Relaxed structures from a DFT study of these cases:
- an O vacancy near the interface of amorphous SiO2 on amorphous InGaZnO4 (model 2)
- an O vacancy with added H near the interface of amorphous SiO2 on amorphous InGaZnO4 (model 2)

They can include metastable forms and reference structures, such as a clean host or a free molecule. Learned potentials proposed many of the starting structures, and made any amorphous part.

A periodic cell (Ga20HIn20O149Si35Zn20, charge -1), relaxed in HSE06:
245
Lattice="11 0 0 0 11 0 0 0 26.7144" pbc="T T T"
In 8.284 5.714 -0.001
O 6.934 1.431 0.141
In 0 9.088 0.086
Zn 8.986 1.196 0.218
O 3.542 9.103 0.15
O 7.202 3.927 0.52
Zn 10.672 3.575 0.623
O 6.656 6.884 0.715
O 6.86 9.473 0.885
Zn 5.894 0.118 0.981
O 9.75 10.609 0.961
Ga 2.55 10.584 1.13
Zn 2.68 7.629 1.263
O 9.805 7.941 1.38
O 9.474 2.448 1.732
Zn 2.303 2.648 1.748
O 3.989 6.321 1.723
O 4.238 0.069 1.813
O 1.474 9.238 1.83
O 0.959 4.146 2.003
O 9.038 5.402 2.007
O 1.641 0.918 2.152
Zn 10.744 6.59 2.319
In 8.533 9.305 2.286
Zn 10.562 0.824 2.425
In 7.905 3.503 2.596
In 5.747 6.739 2.609
O 1.525 6.903 2.939
O 3.496 3.415 2.974
In 2.892 5.35 3.235
O 6.61 2.092 3.373
O 7.487 7.715 3.434
Ga 4.587 10.334 3.503
O 8.954 10.909 3.512
O 6.777 5.157 3.623
Ga 1.659 8.655 3.657
O 3.56 8.833 3.737
O 6.395 10.265 3.731
In 0.122 3.713 3.839
Ga 8.524 6.061 3.773
Zn 4.812 2.479 4.004
O 0.177 1.732 4.196
Zn 1.946 0.915 4.277
O 9.182 4.153 4.334
Ga 7.378 0.752 4.425
O 4.475 6.369 4.434
O 10.105 6.778 4.378
O 3.908 0.695 4.527
O 0.955 10.096 4.616
O 1.574 4.766 5.041
Zn 10.107 0.182 5.128
Zn 6.923 8.757 5.118
Ga 5.776 5.25 5.323
O 4.581 3.783 5.528
Ga 3.754 7.818 5.485
O 1.824 7.867 5.543
O 8.671 1.463 5.598
O 5.079 9.107 5.977
O 8.385 9.652 6.035
Ga 2.8 3.735 6.09
In 0.254 6.471 6.125
O 6.658 6.843 6.137
O 6.237 1.024 6.2
O 2.36 1.935 6.157
O 7.113 4.351 6.334
In 9.071 3.38 6.362
Ga 1.144 9.609 6.465
In 4.395 0.138 6.554
O 0.042 0.105 6.893
O 9.578 5.454 7.065
O 3.997 6.808 7.071
Zn 6.228 2.78 7.177
Zn 7.953 0.533 7.269
Ga 0.924 1.648 7.317
O 10.914 3.172 7.335
Ga 7.764 5.903 7.31
O 2.757 9.977 7.26
O 10.922 8.451 7.415
Zn 5.602 7.853 7.543
Ga 9.108 8.937 7.524
O 2.666 4.215 7.831
O 8.088 2.42 8.032
O 1.095 6.265 8.19
Ga 2.975 5.996 8.331
O 8.238 7.537 8.333
O 4.514 0.671 8.649
O 5.238 3.387 8.623
Zn 0.107 4.596 8.679
O 8.504 10.262 8.71
Zn 3.445 2.601 8.803
O 1.728 1.592 8.957
O 7.185 5.396 9.042
O 5.518 8.878 9.098
Ga 0.715 7.947 9.242
In 3.588 9.799 9.19
O 2.634 7.892 9.621
Ga 8.537 2.826 9.753
Ga 5.612 4.698 9.798
O 4.056 5.77 9.829
Ga 8.741 6.289 9.8
Zn 10.032 10.703 9.92
O 0.713 9.718 9.993
O 9.952 1.662 10.073
O 9.493 4.497 10.096
O 10.335 7.233 10.198
In 7.255 9.13 10.2
Ga 0.706 2.124 10.359
In 5.212 1.234 10.68
O 3.836 2.825 10.744
O 1.092 3.937 10.686
O 7.082 2.314 10.755
Ga 3.648 7.151 11.14
O 3.669 10.671 11.123
O 7.897 7.251 11.161
O 9.009 9.818 11.384
Ga 2.793 4.059 11.523
O 6.395 10.601 11.48
O 5.832 4.829 11.639
O 1.039 1.155 11.831
In 1.682 10.186 11.82
Zn 10.603 4.682 11.904
O 5.287 7.763 11.855
O 2.913 5.803 12.239
In 9.662 7.992 12.27
Zn 6.515 3.229 12.441
O 2.8 8.454 12.392
In 8.143 0.473 12.527
In 4.753 9.601 12.622
In 6.67 6.378 12.667
O 10.834 6.34 12.761
O 5.503 1.756 13.105
O 10.451 3.137 13.246
Zn 1.47 7.174 13.21
O 2.676 3.477 13.286
O 0.323 9.01 13.349
O 7.994 4.021 13.356
In 1.214 2.019 13.706
Si 8.935 2.773 13.727
O 8.234 7.204 13.809
O 1.867 10.981 13.931
O 8.314 10.106 14.075
In 3.433 5.105 14.231
O 5.32 6.061 14.417
O 5.181 10.468 14.357
Si 5.271 1.051 14.547
Si 0.873 9.92 14.607
O 2.234 6.588 15.066
O 3.892 1.584 15.218
O 8.871 2.371 15.321
O 10.645 10.693 15.301
Si 8.369 7.348 15.416
Si 9.116 10.121 15.436
O 6.425 1.504 15.617
O 1.465 2.644 15.62
O 4.244 8.121 15.704
O 1.689 9.048 15.692
Si 5.41 7.003 15.763
O 9.277 8.577 15.922
O 6.858 7.622 15.958
Si 2.671 7.832 16.028
Si 2.949 2.485 16.119
O 9.016 6.026 16.063
O 3.738 3.994 16.174
Si 7.876 1.538 16.315
O 8.429 0.047 16.57
O 5.091 6.051 17.021
H 10.432 4.21 17.06
Si 9.529 5.305 17.409
Si 4.589 4.602 17.455
O 2.949 1.988 17.638
O 2.568 7.561 17.612
O 7.871 2.201 17.798
O 5.819 3.674 17.841
O 8.208 4.784 18.19
O 10.273 6.354 18.398
O 0.607 0.849 18.476
Si 7.284 3.515 18.512
O 3.61 4.741 18.706
Si 1.896 1.814 18.824
Si 2.597 7.921 19.18
O 1.33 3.233 19.341
O 9.799 9.814 19.381
O 2.994 9.459 19.472
Si 10.784 0.088 19.652
O 1.158 7.548 19.782
O 2.826 1.095 19.942
Si 10.84 6.636 19.877
O 3.671 7.022 19.975
O 7.164 3.452 20.126
Si 3.823 5.435 20.155
O 9.88 1.18 20.46
Si 2.533 10.615 20.511
O 0.155 5.217 20.614
O 0.938 10.513 20.644
Si 1.27 4.046 20.737
O 5.306 5.218 20.689
O 9.791 7.532 20.726
Si 9.295 9.06 20.761
O 2.687 4.762 21.084
O 7.702 9.105 21.088
Si 6.461 4.296 21.322
Si 9.366 0.665 21.915
O 0.995 2.914 21.855
O 3.194 10.507 21.949
O 9.822 10.072 21.969
O 7.751 0.585 22.054
O 7.451 5.271 22.123
O 5.732 3.233 22.281
Si 7.233 10.049 22.345
O 5.644 9.918 22.399
O 10.014 1.625 23.029
Si 4.351 10.621 23.041
Si 0.461 2.332 23.25
O 8.69 7.366 23.338
O 9.676 5.026 23.382
Si 8.245 5.799 23.438
O 4.767 1.114 23.455
Si 5.216 2.636 23.657
O 7.838 9.712 23.816
O 1.367 1.255 24.064
O 3.888 3.402 24.222
O 0.512 3.548 24.29
O 0.959 6.063 24.315
Si 8.849 8.578 24.403
O 3.813 9.887 24.356
Si 10.792 4.958 24.518
O 6.391 2.803 24.763
O 7.5 5.515 24.81
O 3.26 7.339 24.853
O 10.297 9.039 24.856
Si 2.066 6.412 25.44
Si 4.006 8.679 25.392
O 5.601 8.396 25.453
Si 1.187 1.308 25.691
Si 3.426 3.555 25.757
O 8.16 8.038 25.801
O 2.735 4.992 25.974
O 10.188 4.976 26.036
O 10.768 1.881 26.194
O 2.353 2.4 26.285
O 1.523 10.849 26.284
Si 6.319 2.885 26.383
O 1.32 7.204 26.623
Si 6.744 8.239 26.554
O 4.726 3.189 26.69

A periodic cell (Ga20HIn20O149Si35Zn20, net moment 1 μB), relaxed in HSE06:
245
Lattice="11 0 0 0 11 0 0 0 26.7144" pbc="T T T"
In 8.305 5.728 0.02
O 6.935 1.449 0.136
O 3.536 9.097 0.142
In 10.992 9.082 0.08
Zn 8.991 1.197 0.203
O 7.2 3.94 0.532
Zn 10.689 3.567 0.611
O 6.668 6.89 0.721
Zn 5.873 0.128 0.927
O 6.823 9.473 0.893
O 9.736 10.604 0.962
Ga 2.541 10.575 1.105
Zn 2.678 7.62 1.242
O 9.786 7.925 1.368
O 9.489 2.446 1.738
Zn 2.318 2.623 1.731
O 3.971 6.298 1.711
O 4.229 0.071 1.788
O 1.466 9.228 1.814
O 0.973 4.131 2.012
O 9.042 5.386 2.029
O 1.631 0.903 2.148
Zn 10.725 6.582 2.315
In 8.507 9.291 2.265
Zn 10.553 0.801 2.412
In 7.898 3.482 2.583
In 5.73 6.704 2.594
O 1.502 6.886 2.935
O 3.474 3.382 3.006
In 2.853 5.318 3.197
O 6.607 2.075 3.376
O 7.466 7.689 3.43
Ga 4.571 10.308 3.459
O 8.933 10.878 3.515
O 6.763 5.126 3.625
Ga 1.646 8.639 3.632
O 3.549 8.803 3.716
O 6.371 10.241 3.74
In 0.091 3.674 3.82
Ga 8.503 6.044 3.775
Zn 4.809 2.443 4.001
O 0.154 1.699 4.201
Zn 1.924 0.887 4.251
Ga 7.365 0.722 4.409
O 9.162 4.123 4.353
O 4.446 6.31 4.424
O 10.078 6.76 4.394
O 3.883 0.662 4.496
O 0.935 10.064 4.605
Zn 10.095 0.151 5.117
O 1.549 4.724 5.056
Zn 6.903 8.732 5.094
Ga 5.757 5.202 5.308
O 1.805 7.835 5.53
Ga 3.731 7.77 5.457
O 8.643 1.41 5.611
O 4.594 3.711 5.573
O 5.055 9.056 5.957
Ga 2.787 3.685 6.074
In 0.257 6.417 6.088
O 6.648 6.79 6.119
O 8.343 9.616 6.054
O 6.2 0.999 6.209
O 2.34 1.889 6.171
In 9.031 3.317 6.357
O 7.071 4.295 6.371
Ga 1.116 9.557 6.446
In 4.357 0.083 6.496
O 0.014 0.049 6.894
O 9.563 5.395 7.085
O 3.973 6.769 7.056
Zn 6.165 2.744 7.2
O 2.725 9.927 7.244
Zn 7.904 0.467 7.254
Ga 0.899 1.588 7.321
O 10.882 3.11 7.332
Ga 7.748 5.861 7.296
O 10.9 8.395 7.418
Zn 5.582 7.81 7.499
Ga 9.086 8.894 7.526
O 2.793 4.168 7.828
O 8.054 2.36 8.067
O 1.077 6.184 8.16
Ga 2.958 5.974 8.329
O 8.22 7.481 8.328
O 4.456 0.621 8.566
Zn 10.966 4.595 8.592
O 8.454 10.203 8.726
Zn 3.384 2.578 8.829
O 5.378 3.118 8.902
O 1.695 1.55 8.974
O 7.156 5.346 9.033
O 5.474 8.818 9.062
Ga 0.681 7.888 9.215
In 3.559 9.741 9.154
O 2.596 7.816 9.595
Ga 8.575 2.769 9.755
Ga 5.609 4.686 9.817
O 4.062 5.724 9.822
Ga 8.709 6.245 9.788
Zn 9.959 10.653 9.947
O 0.621 9.644 10.003
O 9.961 1.606 10.079
O 9.481 4.456 10.093
O 10.319 7.158 10.193
In 7.18 9.062 10.188
In 5.264 1.28 10.414
Ga 0.703 2.094 10.388
O 3.761 2.699 10.81
O 1.1 3.889 10.755
O 7.265 2.148 10.948
O 3.589 10.654 11.047
Ga 3.634 7.125 11.135
O 7.875 7.207 11.142
O 8.879 9.808 11.428
O 6.247 10.611 11.354
Ga 2.803 4.015 11.569
O 5.846 4.795 11.659
O 5.274 7.79 11.821
In 1.642 10.167 11.766
O 0.929 1.123 11.887
Zn 10.657 4.714 11.868
O 2.931 5.77 12.249
In 9.666 7.981 12.218
In 7.871 0.512 12.416
O 2.774 8.42 12.36
Zn 6.544 3.266 12.505
In 4.643 9.638 12.59
In 6.647 6.413 12.678
O 10.821 6.343 12.779
Zn 1.464 7.166 13.227
O 2.726 3.448 13.332
O 0.319 9.031 13.311
O 6.012 1.666 13.361
O 10.474 3.215 13.367
O 7.999 4.23 13.403
In 1.261 1.969 13.728
O 8.194 7.377 13.768
Si 8.97 3.074 13.905
O 2.016 10.915 13.866
O 8.301 10.6 14.168
In 3.447 5.108 14.263
O 5.232 10.402 14.341
O 5.329 6.111 14.412
Si 0.946 9.928 14.545
Si 5.439 0.944 14.706
O 2.228 6.581 15.072
O 4.029 1.596 15.188
O 10.771 10.832 15.177
O 8.727 2.535 15.403
Si 8.358 7.516 15.375
Si 9.229 10.35 15.421
O 1.558 2.564 15.626
O 4.218 8.136 15.715
O 1.656 9.03 15.675
Si 5.418 7.056 15.764
O 9.278 8.77 15.778
O 6.444 1.272 15.949
O 6.846 7.734 15.937
O 9.035 6.215 16.035
Si 2.651 7.83 16.042
Si 3.053 2.45 16.117
O 3.799 3.987 16.174
Si 7.928 1.574 16.484
O 8.732 0.201 16.7
H 10.406 4.344 16.97
O 5.137 6.071 17.004
Si 9.522 5.44 17.369
Si 4.63 4.627 17.461
O 3.031 1.961 17.638
O 2.54 7.573 17.62
O 7.957 2.287 17.928
O 5.861 3.708 17.868
O 8.195 4.904 18.124
O 10.289 6.441 18.38
O 0.659 0.846 18.464
Si 7.327 3.625 18.555
O 3.631 4.777 18.69
Si 1.948 1.812 18.813
Si 2.598 7.947 19.19
O 1.373 3.237 19.307
O 9.837 9.814 19.376
O 2.995 9.485 19.463
Si 10.813 0.1 19.64
O 1.173 7.564 19.815
Si 10.847 6.661 19.877
O 2.862 1.112 19.954
O 3.688 7.054 19.961
Si 3.822 5.467 20.148
O 7.237 3.591 20.162
O 9.896 1.193 20.43
Si 2.55 10.635 20.52
O 0.143 5.211 20.559
Si 1.274 4.055 20.701
O 5.295 5.25 20.698
O 9.798 7.542 20.738
O 0.956 10.546 20.655
Si 9.313 9.075 20.759
O 2.674 4.797 21.058
O 7.718 9.123 21.076
Si 6.463 4.369 21.356
O 1.002 2.932 21.829
Si 9.374 0.688 21.886
O 7.759 0.609 22.02
O 9.832 10.095 21.96
O 3.205 10.511 21.959
O 7.407 5.365 22.173
O 5.753 3.263 22.279
Si 7.245 10.074 22.326
O 5.657 9.933 22.385
O 10.019 1.649 23.002
Si 4.371 10.637 23.038
Si 0.466 2.349 23.224
O 4.792 1.132 23.443
O 9.65 5.04 23.394
O 8.712 7.405 23.36
Si 8.24 5.85 23.471
Si 5.23 2.657 23.65
O 7.842 9.754 23.806
O 1.37 1.273 24.046
O 3.893 3.411 24.213
O 0.505 3.56 24.273
O 0.941 6.075 24.303
Si 8.851 8.629 24.41
O 3.843 9.914 24.365
Si 10.782 4.965 24.513
O 6.398 2.835 24.763
O 7.503 5.568 24.848
O 3.238 7.359 24.829
O 10.299 9.093 24.859
Si 2.054 6.422 25.419
O 5.591 8.372 25.45
Si 4.003 8.683 25.378
Si 1.188 1.317 25.671
Si 3.425 3.569 25.744
O 8.161 8.096 25.811
O 2.73 5.005 25.956
O 10.197 4.975 26.043
O 10.768 1.883 26.186
O 2.35 2.411 26.279
O 1.523 10.858 26.268
Si 6.318 2.905 26.381
Si 6.735 8.241 26.55
O 1.31 7.205 26.613
O 4.722 3.205 26.688

A periodic cell (Ga20In20O150Si35Zn20), relaxed in r2SCAN:
245
Lattice="11 0 0 0 11 0 0 0 26.7144" pbc="T T T"
In 10.965 9.025 0.029
In 8.383 5.837 0.113
O 3.451 9.073 0.06
Zn 8.997 1.158 0.233
O 6.963 1.481 0.175
Zn 10.693 3.519 0.628
O 7.194 3.991 0.577
O 6.63 6.933 0.718
O 6.762 9.503 0.888
Zn 5.863 0.193 0.961
O 9.722 10.532 0.972
Ga 2.51 10.508 1.085
Zn 2.654 7.565 1.212
O 9.694 7.782 1.246
Zn 2.325 2.533 1.746
O 3.934 6.247 1.71
O 4.205 0.012 1.778
O 9.516 2.395 1.792
O 1.44 9.151 1.813
O 0.998 4.055 2.03
O 9.065 5.33 2.092
O 1.606 0.825 2.158
In 8.462 9.225 2.231
Zn 10.693 6.574 2.345
Zn 10.546 0.713 2.441
In 7.878 3.438 2.583
In 5.702 6.662 2.6
O 1.472 6.821 2.949
O 3.507 3.307 2.989
In 2.82 5.234 3.196
O 6.596 1.993 3.368
O 7.461 7.636 3.432
Ga 4.563 10.239 3.447
O 8.938 10.797 3.521
Ga 1.667 8.57 3.64
O 6.743 5.069 3.651
O 3.567 8.719 3.709
In 0.057 3.585 3.819
Ga 8.487 5.985 3.831
O 6.363 10.176 3.763
Zn 4.809 2.376 4.024
O 0.152 1.608 4.246
Zn 1.919 0.812 4.269
Ga 7.367 0.653 4.414
O 9.133 4.07 4.388
O 10.063 6.748 4.405
O 3.869 0.596 4.491
O 4.428 6.226 4.459
O 0.944 9.984 4.631
Zn 10.079 0.05 5.146
O 1.551 4.632 5.078
Zn 6.905 8.669 5.107
Ga 5.742 5.123 5.342
Ga 3.743 7.67 5.512
O 8.634 1.331 5.63
O 4.582 3.615 5.607
O 1.841 7.75 5.554
O 5.048 8.975 5.981
Ga 2.775 3.59 6.125
In 0.273 6.344 6.081
O 6.678 6.743 6.111
O 8.352 9.553 6.063
O 2.356 1.775 6.249
O 6.186 0.952 6.255
In 8.997 3.249 6.381
O 7.035 4.236 6.443
In 4.328 0.03 6.506
Ga 1.12 9.479 6.474
O 10.997 10.963 6.929
O 9.562 5.348 7.06
O 4.027 6.636 7.146
Zn 7.89 0.407 7.283
Zn 6.147 2.677 7.284
O 10.886 3.059 7.288
Ga 7.768 5.839 7.321
O 2.728 9.829 7.279
Ga 0.864 1.516 7.37
O 10.912 8.295 7.411
Zn 5.627 7.745 7.512
Ga 9.11 8.845 7.543
O 2.826 4.045 7.896
O 8.07 2.289 8.13
O 1.091 6.08 8.18
Ga 2.972 5.851 8.416
O 8.248 7.447 8.382
O 4.429 0.578 8.584
Zn 10.884 4.548 8.55
O 8.494 10.172 8.737
Zn 3.356 2.386 8.852
O 1.601 1.525 9.047
O 5.372 3.034 9.03
O 7.165 5.352 9.041
O 5.515 8.78 9.047
Ga 0.704 7.773 9.221
In 3.584 9.647 9.183
O 2.665 7.633 9.624
Ga 8.637 2.704 9.829
Ga 5.746 4.607 9.902
Ga 8.753 6.181 9.88
O 0.7 9.576 9.913
Zn 10.025 10.608 9.918
O 9.531 4.396 10.027
O 3.965 5.378 10.051
O 10.351 7.127 10.243
In 7.219 8.968 10.213
O 10.019 1.544 10.256
In 5.359 1.238 10.412
Ga 0.756 2.112 10.56
O 3.594 2.368 10.921
O 7.33 2.065 10.997
O 1.234 3.833 11.105
O 3.6 10.558 11.071
O 7.932 7.165 11.236
Ga 3.599 7.068 11.257
Ga 3.125 4.144 11.403
O 8.93 9.799 11.421
O 6.252 10.528 11.362
O 6.172 4.757 11.65
In 1.625 10.082 11.728
O 5.294 7.69 11.785
O 1.138 1.107 12.02
Zn 10.773 4.633 12.22
In 7.886 0.521 12.33
In 9.684 8.015 12.312
O 2.775 5.768 12.353
O 2.773 8.371 12.408
In 4.652 9.529 12.617
In 6.743 6.385 12.86
O 10.819 6.407 12.901
Zn 6.251 3.436 13.022
O 4.076 3.577 13.049
In 2.7 1.83 13.169
Zn 1.455 7.196 13.345
O 0.37 9.202 13.305
O 9.772 3.525 13.382
O 6.239 1.61 13.479
O 8.222 7.563 13.9
O 2.379 10.795 13.866
O 8.562 0.043 14.119
O 7.487 4.682 14.063
In 3.459 5.138 14.288
O 5.342 10.342 14.313
O 5.2 6.442 14.407
Si 1.095 10.062 14.537
Si 8.879 3.981 14.631
Si 5.593 0.843 14.769
O 2.14 3.193 14.766
O 4.129 1.593 15.089
O 2.211 6.588 15.15
O 0.016 0.064 15.171
Si 9.45 10.681 15.376
O 8.311 2.742 15.538
Si 8.195 7.948 15.484
O 1.525 9.041 15.714
O 9.294 9.098 15.707
O 9.762 4.831 15.764
Si 5.326 7.364 15.759
O 4.053 8.349 15.825
O 6.632 8.284 15.797
Si 3.191 2.679 15.87
O 6.412 1.052 16.145
Si 2.538 7.867 16.117
O 4.104 4.045 16.179
Si 7.862 1.634 16.606
O 8.487 6.839 16.609
O 8.944 0.453 16.696
O 5.211 6.308 16.998
Si 9.388 5.619 17.131
O 2.546 2.077 17.177
Si 4.799 4.83 17.463
O 2.445 7.552 17.686
O 6.05 3.994 17.942
O 7.799 2.177 18.13
O 10.569 6.216 18.095
O 8.549 4.708 18.166
O 0.488 0.815 18.295
Si 1.768 1.804 18.55
O 3.687 4.827 18.614
Si 7.457 3.65 18.659
O 1.253 3.19 19.189
Si 2.518 7.909 19.258
O 9.813 9.75 19.261
Si 10.731 0.076 19.529
O 2.851 1.077 19.518
O 2.972 9.43 19.537
Si 10.803 6.546 19.68
O 1.068 7.538 19.845
O 3.592 6.999 20.037
Si 3.769 5.406 20.134
O 9.801 1.135 20.346
O 7.326 3.701 20.262
O 9.61 7.399 20.402
Si 2.539 10.74 20.384
O 0.063 5.141 20.477
Si 1.177 3.966 20.609
Si 9.234 8.965 20.598
O 0.941 10.668 20.552
O 5.215 5.172 20.751
O 2.601 4.666 20.958
O 7.643 9.04 20.965
Si 6.419 4.357 21.429
O 0.929 2.832 21.744
Si 9.333 0.571 21.799
O 9.791 9.964 21.819
O 3.226 10.879 21.823
O 7.713 0.526 21.916
Si 7.165 10.004 22.21
O 5.752 3.163 22.287
O 7.25 5.389 22.321
O 5.568 9.898 22.263
O 10.001 1.492 22.941
Si 4.331 10.654 22.967
Si 0.424 2.247 23.16
O 9.569 4.973 23.414
O 8.732 7.377 23.352
Si 8.199 5.847 23.544
O 4.891 1.036 23.594
Si 5.26 2.599 23.693
O 7.766 9.705 23.694
O 1.347 1.211 24.026
O 3.893 3.334 24.225
O 0.44 3.472 24.2
O 3.697 9.79 24.17
O 0.902 5.99 24.288
Si 8.804 8.645 24.361
Si 10.736 4.878 24.501
O 6.427 2.883 24.792
O 3.212 7.271 24.815
O 10.249 9.14 24.809
O 7.525 5.631 24.966
Si 3.929 8.654 25.292
Si 2.016 6.345 25.404
O 5.532 8.42 25.407
Si 1.155 1.263 25.651
Si 3.413 3.502 25.756
O 8.099 8.185 25.779
O 2.686 4.929 25.958
O 10.2 4.898 26.053
O 10.741 1.843 26.186
O 2.339 2.331 26.277
O 1.463 10.799 26.261
Si 6.335 2.945 26.413
Si 6.67 8.279 26.523
O 1.272 7.149 26.594
O 4.718 3.174 26.708
